Relaxed structures: P6/mmm LaZn5(10-10) on Cmcm Hf3AlN(001)

4 cells of LaZn5(10-10) on 5 of Hf3AlN(001), with [1-21-6] along [510]; the film is strained by +4.7% and −1.5% in the plane and −1.1% along its normal. The learned potential PET-MAD placed the film on the substrate, for up to three pairs of terminations. DFT then relaxed up to 6 Å on each side of the interface, with the rest of the substrate held and the rest of the film rigid, and the same atoms of each slab alone.

The interface (15 Al, 45 Hf, 12 La, 15 N and 60 Zn atoms), relaxed in r2SCAN+rVV10:
147
Lattice="-8.237 -5.6627 0 8.237 -5.6627 0 0 0 38.4" pbc="T T F"
Hf -3.292 -7.142 6.769
Hf 0.003 -7.142 6.769
Hf 3.298 -7.142 6.769
Hf -1.645 -1.48 6.769
Hf 1.65 -1.48 6.769
N -4.944 -5.727 6.928
N -1.65 -5.727 6.928
N 1.645 -5.727 6.928
N 4.94 -5.727 6.928
N -0.002 -0.064 6.928
Hf -1.65 -9.894 7.374
Hf 1.645 -9.894 7.374
Hf -3.297 -4.231 7.374
Hf -0.003 -4.231 7.374
Hf 3.292 -4.231 7.374
Al -3.288 -8.481 9.237
Al 0.007 -8.481 9.237
Al 3.301 -8.481 9.237
Al -1.641 -2.818 9.237
Al 1.654 -2.818 9.237
Hf -4.94 -6.126 9.258
Hf -1.645 -6.126 9.258
Hf 1.649 -6.126 9.258
Hf 4.944 -6.126 9.258
Hf 0.002 -0.463 9.258
Hf -1.648 -9.863 11.108
Hf 1.647 -9.863 11.108
Hf -3.295 -4.2 11.108
Hf -0.001 -4.2 11.108
Hf 3.294 -4.2 11.108
N -4.942 -5.663 11.459
N -1.647 -5.663 11.459
N 1.647 -5.663 11.459
N 4.942 -5.663 11.459
N 0 0 11.459
Hf -3.295 -7.118 11.831
Hf 0 -7.118 11.831
Hf 3.295 -7.118 11.831
Hf -1.647 -1.456 11.831
Hf 1.647 -1.456 11.831
Hf -0.017 -10.829 13.671
Al -1.676 -8.517 13.677
Al 1.636 -8.521 13.661
Hf -4.943 -5.159 13.683
Hf -1.632 -5.167 13.671
Hf 1.661 -5.192 13.668
Hf 4.928 -5.192 13.668
Al -3.284 -2.859 13.661
Al 0.028 -2.854 13.677
Al 3.295 -2.857 13.705
Hf -0.017 -7.111 15.517
Hf 3.295 -7.138 15.514
Hf -1.631 -1.448 15.517
Hf -3.3 -7.082 15.563
Hf 1.651 -1.419 15.562
N -0.022 -11.301 15.882
N 1.668 -5.703 15.909
N 4.922 -5.704 15.91
N -4.943 -5.616 15.885
N -1.627 -5.638 15.881
Hf -1.757 -9.856 16.218
Hf 1.588 -9.805 16.229
Hf 0.109 -4.193 16.217
Hf -3.238 -4.142 16.229
Hf 3.295 -4.243 16.267
Al 3.293 -8.598 18.044
Al -0.23 -8.477 17.997
Al -1.418 -2.815 17.997
Al -3.503 -8.266 18.148
Hf 1.649 -6.387 18.072
Hf 4.939 -6.39 18.073
Hf -1.614 -6.052 18.063
Hf -4.944 -5.893 18.085
Al 1.855 -2.606 18.143
Hf -0.033 -0.392 18.065
Zn 0.433 -4.269 19.159
Zn 6.156 -4.271 19.155
Zn 1.433 -9.674 19.34
Zn -3.084 -4.009 19.339
Zn 3.294 -4.64 19.75
Zn -4.95 -7.854 20.355
Zn -0.803 -7.75 20.377
Zn 3.293 -7.574 20.366
Zn -0.853 -2.089 20.377
Zn -6.866 -6.288 20.675
Zn -3.029 -6.293 20.659
Zn -0.559 -10.424 20.836
Zn -1.096 -4.77 20.833
Zn -4.944 -4.594 20.799
Zn 1.197 -6.159 20.962
Zn 5.388 -6.156 20.963
La -2.902 -9.053 22.529
La 1.247 -3.393 22.529
Zn -4.942 -6.379 22.551
Zn -0.857 -6.393 22.644
Zn 3.293 -6.222 22.582
Zn -0.793 -0.731 22.641
La 1.277 -8.942 22.696
La -2.928 -3.281 22.696
Zn -6.979 -6.244 24.099
Zn -2.908 -6.244 24.101
Zn 1.247 -6.149 24.117
Zn 5.34 -6.149 24.116
Zn -0.825 -10.467 24.917
Zn -4.943 -7.629 24.92
Zn -0.825 -7.629 24.92
Zn 3.294 -7.629 24.92
Zn -4.944 -4.804 24.917
Zn -0.826 -4.804 24.917
Zn 3.293 -4.804 24.917
Zn -0.825 -1.966 24.92
Zn -2.885 -9.049 25.721
Zn 1.234 -9.049 25.721
Zn -2.885 -3.386 25.721
Zn 1.234 -3.386 25.721
Zn -0.828 -9.05 27.177
Zn 3.291 -9.05 27.177
La -7.001 -6.217 27.201
La -2.883 -6.217 27.201
La 1.236 -6.217 27.201
La 5.354 -6.217 27.201
Zn -0.828 -3.388 27.177
Zn 3.291 -3.388 27.177
Zn -2.887 -9.05 28.64
Zn 1.232 -9.05 28.64
Zn -2.887 -3.387 28.64
Zn 1.232 -3.387 28.64
Zn -0.827 -10.41 29.492
Zn -4.946 -7.688 29.491
Zn -0.827 -7.688 29.491
Zn 3.291 -7.688 29.491
Zn -4.946 -4.747 29.492
Zn -0.827 -4.747 29.492
Zn 3.292 -4.747 29.492
Zn -0.827 -2.025 29.491
Zn -7.009 -6.221 30.284
Zn -2.89 -6.221 30.284
Zn 1.228 -6.221 30.284
Zn 5.346 -6.221 30.284
La -2.885 -9.054 31.703
La 1.234 -9.054 31.703
Zn -4.95 -6.223 31.684
Zn -0.831 -6.223 31.684
Zn 3.287 -6.223 31.684
Zn 7.406 -6.223 31.684
La -2.885 -3.391 31.703
La 1.234 -3.391 31.703

The strained slab of P6/mmm LaZn5(10-10) alone (12 La and 60 Zn atoms), relaxed in r2SCAN+rVV10:
72
Lattice="-8.237 -5.6627 0 8.237 -5.6627 0 0 0 25.6" pbc="T T F"
Zn -2.888 -9.013 6.812
Zn 1.23 -9.013 6.812
Zn -2.888 -3.35 6.812
Zn 1.23 -3.35 6.812
Zn -0.829 -10.341 7.562
Zn -4.947 -7.683 7.562
Zn -0.828 -7.683 7.562
Zn 3.29 -7.683 7.562
Zn -4.947 -4.679 7.562
Zn -0.828 -4.679 7.562
Zn 3.29 -4.679 7.562
Zn -0.828 -2.021 7.562
Zn -7.006 -6.181 7.97
Zn -2.887 -6.181 7.97
Zn 1.231 -6.181 7.97
Zn 5.35 -6.181 7.97
Zn -4.946 -6.18 9.682
Zn -0.827 -6.18 9.682
Zn 3.291 -6.18 9.682
Zn 7.41 -6.18 9.682
La -2.886 -9.012 9.787
La 1.233 -9.012 9.787
La -2.886 -3.349 9.787
La 1.233 -3.349 9.787
Zn -7.004 -6.18 11.18
Zn -2.886 -6.18 11.18
Zn 1.233 -6.18 11.18
Zn 5.351 -6.18 11.18
Zn -0.826 -10.428 12.022
Zn -4.944 -7.59 12.026
Zn -0.825 -7.59 12.026
Zn 3.293 -7.59 12.026
Zn -4.944 -4.766 12.022
Zn -0.826 -4.766 12.022
Zn 3.293 -4.766 12.022
Zn -0.825 -1.927 12.026
Zn -2.885 -9.01 12.826
Zn 1.234 -9.01 12.826
Zn -2.885 -3.347 12.826
Zn 1.234 -3.347 12.826
Zn -0.828 -9.012 14.283
Zn 3.29 -9.012 14.283
La -7.002 -6.178 14.306
La -2.883 -6.178 14.306
La 1.236 -6.178 14.306
La 5.354 -6.178 14.306
Zn -0.829 -3.349 14.283
Zn 3.29 -3.349 14.283
Zn -2.887 -9.011 15.745
Zn 1.231 -9.011 15.745
Zn -2.887 -3.348 15.745
Zn 1.231 -3.348 15.745
Zn -0.827 -10.371 16.598
Zn -4.946 -7.649 16.597
Zn -0.828 -7.649 16.597
Zn 3.291 -7.649 16.597
Zn -4.946 -4.708 16.598
Zn -0.828 -4.708 16.598
Zn 3.291 -4.708 16.598
Zn -0.828 -1.986 16.597
Zn -7.009 -6.183 17.389
Zn -2.891 -6.183 17.389
Zn 1.228 -6.183 17.389
Zn 5.346 -6.183 17.389
La -2.885 -9.015 18.809
La 1.233 -9.015 18.809
Zn -4.95 -6.184 18.79
Zn -0.832 -6.184 18.79
Zn 3.287 -6.184 18.79
Zn 7.405 -6.184 18.79
La -2.885 -3.353 18.809
La 1.233 -3.353 18.809

The interface (15 Al, 45 Hf, 12 La, 15 N and 60 Zn atoms), relaxed in r2SCAN+rVV10:
147
Lattice="-8.237 -5.6627 0 8.237 -5.6627 0 0 0 38.4" pbc="T T F"
Al -3.293 -8.538 6.61
Al 0.002 -8.538 6.61
Al 3.296 -8.538 6.61
Al -1.646 -2.876 6.61
Al 1.649 -2.876 6.61
Hf -4.944 -6.16 6.851
Hf -1.649 -6.16 6.851
Hf 1.646 -6.16 6.851
Hf 4.941 -6.16 6.851
Hf -0.001 -0.497 6.851
Hf -1.649 -9.866 8.576
Hf 1.646 -9.866 8.576
Hf -3.296 -4.203 8.576
Hf -0.001 -4.203 8.576
Hf 3.294 -4.203 8.576
N -4.943 -5.676 8.979
N -1.648 -5.676 8.979
N 1.647 -5.676 8.979
N 4.941 -5.676 8.979
N -0.001 -0.014 8.979
Hf -3.296 -7.131 9.314
Hf -0.001 -7.131 9.314
Hf 3.294 -7.131 9.314
Hf -1.648 -1.468 9.314
Hf 1.646 -1.468 9.314
Hf 0.001 -10.854 11.151
Al -1.646 -8.543 11.161
Al 1.649 -8.543 11.161
Hf -4.942 -5.191 11.151
Hf -1.647 -5.191 11.151
Hf 1.648 -5.191 11.151
Hf 4.943 -5.191 11.151
Al -3.294 -2.88 11.161
Al 0.001 -2.88 11.161
Al 3.296 -2.88 11.161
Hf -3.295 -7.118 12.988
Hf 0 -7.118 12.988
Hf 3.295 -7.118 12.988
Hf -1.647 -1.456 12.988
Hf 1.647 -1.456 12.988
N -4.942 -5.663 13.36
N -1.647 -5.663 13.36
N 1.647 -5.663 13.36
N 4.942 -5.663 13.36
N 0 0 13.36
Hf -1.647 -9.85 13.743
Hf 1.663 -9.858 13.749
Hf -3.278 -4.207 13.746
Hf -0.017 -4.208 13.745
Hf 3.279 -4.195 13.749
Hf -1.648 -6.28 15.54
Hf -4.942 -6.226 15.525
Hf 1.647 -6.226 15.525
Al -3.314 -8.527 15.646
Al 0.019 -8.527 15.647
Al 3.363 -8.451 15.567
Hf 4.936 -6.088 15.557
Al 1.578 -2.788 15.566
Al -1.648 -2.741 15.582
Hf 0.005 -0.425 15.557
Hf -3.236 -4.333 17.288
Hf -0.059 -4.332 17.288
Hf 1.8 -9.836 17.459
Hf 3.142 -4.174 17.456
Hf -1.649 -9.857 17.553
N -4.897 -5.728 17.716
N 1.601 -5.727 17.717
N -1.648 -5.77 17.815
N 4.945 -5.67 17.762
N -0.004 -0.008 17.762
Hf 3.306 -7.054 18.105
Hf 1.635 -1.393 18.104
Hf -1.648 -1.466 18.179
Hf -3.342 -7.158 18.314
Hf 0.045 -7.157 18.314
Zn 0.295 -10.294 19.668
Zn 4.642 -4.625 19.669
Zn -3.792 -3.367 19.717
Zn 0.488 -3.363 19.717
Zn 2.077 -8.434 20.227
Zn -1.65 -5.244 20.222
Zn 2.857 -2.77 20.229
Zn -1.649 -8.552 20.303
Zn -5.593 -5.381 20.456
Zn 2.291 -5.378 20.455
Zn 6.586 -5.482 20.841
Zn -1.652 -2.692 20.764
Zn 4.446 -6.878 21.038
Zn 0.489 -1.216 21.04
Zn -3.606 -6.897 21.183
Zn 0.306 -6.896 21.183
Zn -5.733 -6.989 22.663
Zn -1.651 -7.024 22.721
Zn 2.432 -6.989 22.662
La 0.419 -9.772 22.775
La -3.734 -4.094 22.757
La 0.432 -4.094 22.757
La 4.516 -4.11 22.775
Zn -1.651 -1.276 22.852
Zn 4.474 -6.952 24.22
Zn -3.706 -6.936 24.216
Zn 0.405 -6.936 24.216
Zn 0.46 -1.289 24.219
Zn -1.651 -8.352 25.042
Zn 2.468 -8.352 25.042
Zn -5.77 -5.528 25.039
Zn -1.651 -5.528 25.039
Zn 2.467 -5.528 25.039
Zn 6.586 -5.528 25.039
Zn -1.65 -2.69 25.042
Zn 2.468 -2.69 25.042
Zn 0.408 -9.772 25.843
Zn -3.71 -4.11 25.843
Zn 0.408 -4.11 25.843
Zn 4.527 -4.11 25.843
Zn -1.654 -9.774 27.299
La -3.708 -6.94 27.323
La 0.41 -6.94 27.323
La 4.529 -6.94 27.323
Zn -5.772 -4.111 27.299
Zn -1.654 -4.111 27.299
Zn 2.465 -4.111 27.299
La 0.41 -1.278 27.323
Zn 0.406 -9.773 28.762
Zn -3.712 -4.111 28.762
Zn 0.406 -4.111 28.762
Zn 4.525 -4.111 28.762
Zn -1.653 -8.412 29.613
Zn 2.466 -8.412 29.613
Zn -5.771 -5.471 29.614
Zn -1.653 -5.471 29.614
Zn 2.466 -5.471 29.614
Zn 6.584 -5.471 29.614
Zn -1.653 -2.749 29.613
Zn 2.466 -2.749 29.613
Zn -3.716 -6.945 30.406
Zn 0.402 -6.945 30.406
Zn 4.521 -6.945 30.406
Zn 0.402 -1.282 30.406
La 0.408 -9.777 31.825
Zn -5.776 -6.946 31.806
Zn -1.657 -6.946 31.806
Zn 2.462 -6.946 31.806
La -3.71 -4.115 31.825
La 0.408 -4.115 31.825
La 4.527 -4.115 31.825
Zn -1.657 -1.284 31.806

The interface (15 Al, 45 Hf, 12 La, 15 N and 60 Zn atoms), relaxed in r2SCAN+rVV10:
147
Lattice="-8.237 -5.6627 0 8.237 -5.6627 0 0 0 40.32" pbc="T T F"
Hf -3.292 -7.142 7.442
Hf 0.003 -7.142 7.442
Hf 3.298 -7.142 7.442
Hf -1.645 -1.48 7.442
Hf 1.65 -1.48 7.442
N -4.944 -5.727 7.601
N -1.65 -5.727 7.601
N 1.645 -5.727 7.601
N 4.94 -5.727 7.601
N -0.002 -0.064 7.601
Hf -1.65 -9.894 8.047
Hf 1.645 -9.894 8.047
Hf -3.297 -4.231 8.047
Hf -0.003 -4.231 8.047
Hf 3.292 -4.231 8.047
Al -3.288 -8.481 9.911
Al 0.007 -8.481 9.911
Al 3.301 -8.481 9.911
Hf -4.94 -6.126 9.931
Hf -1.645 -6.126 9.931
Hf 1.649 -6.126 9.931
Hf 4.944 -6.126 9.931
Al -1.641 -2.818 9.911
Al 1.654 -2.818 9.911
Hf 0.002 -0.463 9.931
Hf -1.648 -9.863 11.781
Hf 1.647 -9.863 11.781
Hf -3.295 -4.2 11.781
Hf -0.001 -4.2 11.781
Hf 3.294 -4.2 11.781
N -4.942 -5.663 12.132
N -1.647 -5.663 12.132
N 1.647 -5.663 12.132
N 4.942 -5.663 12.132
N 0 0 12.132
Hf -3.295 -7.118 12.504
Hf 0 -7.118 12.504
Hf 3.295 -7.118 12.504
Hf -1.647 -1.456 12.504
Hf 1.647 -1.456 12.504
Al -1.663 -8.526 14.347
Al 1.63 -8.543 14.341
Hf 1.645 -5.196 14.333
Hf 4.945 -5.194 14.334
Al -3.276 -2.88 14.34
Al 0.018 -2.863 14.347
Al 3.294 -2.855 14.348
Hf -0.001 -10.842 14.361
Hf -4.942 -5.163 14.374
Hf -1.645 -5.181 14.359
Hf -0.016 -7.154 16.206
Hf 3.296 -7.182 16.177
Hf -3.306 -7.105 16.218
Hf -1.628 -1.49 16.206
Hf 1.66 -1.44 16.219
N 1.645 -5.685 16.492
N 4.947 -5.685 16.491
N -0.001 -11.321 16.559
N -1.643 -5.659 16.555
N -4.941 -5.644 16.595
Hf 3.295 -4.231 16.834
Hf -1.681 -9.859 16.9
Hf 0.036 -4.197 16.899
Hf 1.635 -9.835 16.967
Hf -3.277 -4.175 16.96
Hf 1.712 -6.321 18.576
Hf 4.878 -6.314 18.576
Hf -1.57 -6.171 18.698
Hf -0.075 -0.5 18.706
Al -3.423 -8.413 18.754
Hf -4.934 -6.048 18.798
Al 1.781 -2.745 18.752
Al -0.106 -8.545 18.929
Al -1.547 -2.872 18.915
Al 3.308 -8.652 19.087
Zn 0.361 -4.426 19.914
Zn 6.218 -4.434 19.934
Zn 3.296 -4.538 20.119
Zn 1.43 -10.151 20.214
Zn -3.048 -4.494 20.223
Zn -0.627 -10.332 21.846
La -2.853 -7.393 21.812
La 1.25 -7.207 21.754
La 5.381 -7.21 21.754
Zn -4.929 -4.752 21.762
La 1.246 -1.733 21.813
Zn -0.977 -4.665 21.861
Zn 1.337 -10.098 23.298
Zn 1.251 -4.495 23.266
Zn 5.384 -4.495 23.261
Zn -2.949 -4.438 23.297
Zn -0.773 -8.763 24.032
Zn 3.315 -8.644 23.968
Zn -4.923 -6.021 24.04
Zn 3.317 -3.175 24.024
Zn -0.833 -3.099 24.033
Zn -0.844 -5.976 24.062
Zn 7.477 -5.972 24.06
Zn 3.317 -5.892 24.053
Zn -2.871 -7.407 24.886
Zn 1.26 -7.377 24.856
Zn 5.373 -7.376 24.855
Zn 1.266 -1.745 24.886
La 1.257 -10.223 26.378
Zn -4.921 -7.392 26.377
Zn -0.802 -7.392 26.377
Zn 3.316 -7.392 26.377
La -2.862 -4.561 26.378
La 1.257 -4.561 26.378
La 5.375 -4.561 26.378
Zn -0.802 -1.729 26.377
Zn -2.862 -7.392 27.889
Zn 1.257 -7.392 27.889
Zn 5.375 -7.393 27.889
Zn 1.257 -1.73 27.889
Zn -0.804 -8.792 28.663
Zn 3.315 -8.792 28.663
Zn -4.923 -5.993 28.658
Zn -0.804 -5.993 28.658
Zn 3.314 -5.993 28.658
Zn 7.433 -5.993 28.658
Zn -0.804 -3.13 28.663
Zn 3.315 -3.129 28.663
Zn 1.254 -10.228 29.446
Zn -2.865 -4.565 29.446
Zn 1.254 -4.565 29.446
Zn 5.372 -4.565 29.446
Zn -0.807 -10.226 30.888
Zn -4.925 -4.563 30.888
Zn -0.807 -4.563 30.888
Zn 3.312 -4.563 30.888
La -2.862 -7.395 31.014
La 1.257 -7.395 31.014
La 5.375 -7.395 31.014
La 1.257 -1.732 31.014
Zn 1.251 -10.228 32.584
Zn -2.867 -4.566 32.584
Zn 1.251 -4.566 32.584
Zn 5.37 -4.566 32.584
Zn -0.807 -8.703 32.988
Zn 3.312 -8.703 32.988
Zn -4.924 -6.088 32.989
Zn -0.806 -6.088 32.989
Zn 3.313 -6.088 32.989
Zn 7.431 -6.088 32.989
Zn -0.807 -3.041 32.988
Zn 3.312 -3.041 32.988

The strained slab of P6/mmm LaZn5(10-10) alone (12 La and 60 Zn atoms), relaxed in r2SCAN+rVV10:
72
Lattice="-8.237 -5.6627 0 8.237 -5.6627 0 0 0 25.6" pbc="T T F"
Zn 1.262 -10.222 6.431
Zn -2.857 -4.559 6.431
Zn 1.262 -4.559 6.431
Zn 5.38 -4.559 6.431
Zn -0.796 -10.219 7.849
Zn -4.915 -4.557 7.849
Zn -0.796 -4.557 7.849
Zn 3.322 -4.557 7.849
La -2.851 -7.39 7.92
La 1.268 -7.39 7.92
La 5.386 -7.39 7.92
La 1.268 -1.728 7.92
Zn 1.264 -10.222 9.39
Zn -2.854 -4.559 9.39
Zn 1.264 -4.559 9.39
Zn 5.383 -4.559 9.39
Zn -0.793 -8.771 10.088
Zn 3.325 -8.771 10.088
Zn -4.912 -6.006 10.087
Zn -0.793 -6.006 10.087
Zn 3.325 -6.006 10.087
Zn 7.444 -6.006 10.087
Zn -0.793 -3.109 10.088
Zn 3.325 -3.109 10.088
Zn -2.852 -7.388 10.966
Zn 1.267 -7.387 10.966
Zn 5.385 -7.388 10.966
Zn 1.267 -1.725 10.966
La 1.267 -10.219 12.465
Zn -4.911 -7.387 12.465
Zn -0.792 -7.387 12.465
Zn 3.327 -7.387 12.465
La -2.852 -4.556 12.465
La 1.267 -4.556 12.465
La 5.385 -4.556 12.465
Zn -0.792 -1.725 12.465
Zn -2.852 -7.388 13.977
Zn 1.267 -7.388 13.977
Zn 5.386 -7.388 13.977
Zn 1.267 -1.725 13.977
Zn -4.913 -5.988 14.746
Zn -0.794 -5.988 14.746
Zn 3.324 -5.988 14.746
Zn 7.443 -5.988 14.746
Zn -0.794 -8.787 14.751
Zn 3.325 -8.787 14.751
Zn -0.794 -3.125 14.751
Zn 3.325 -3.125 14.751
Zn 1.264 -10.223 15.534
Zn -2.855 -4.561 15.534
Zn 1.264 -4.561 15.534
Zn 5.382 -4.561 15.534
Zn -0.797 -10.221 16.976
Zn -4.915 -4.558 16.976
Zn -0.796 -4.558 16.976
Zn 3.322 -4.558 16.976
La -2.852 -7.39 17.102
La 1.267 -7.39 17.102
La 5.386 -7.39 17.102
La 1.267 -1.728 17.102
Zn 1.261 -10.223 18.672
Zn -2.857 -4.561 18.672
Zn 1.261 -4.561 18.672
Zn 5.38 -4.561 18.672
Zn -0.797 -8.698 19.076
Zn 3.322 -8.698 19.076
Zn -4.914 -6.083 19.077
Zn -0.796 -6.083 19.077
Zn 3.323 -6.083 19.077
Zn 7.441 -6.083 19.077
Zn -0.797 -3.036 19.076
Zn 3.322 -3.036 19.076
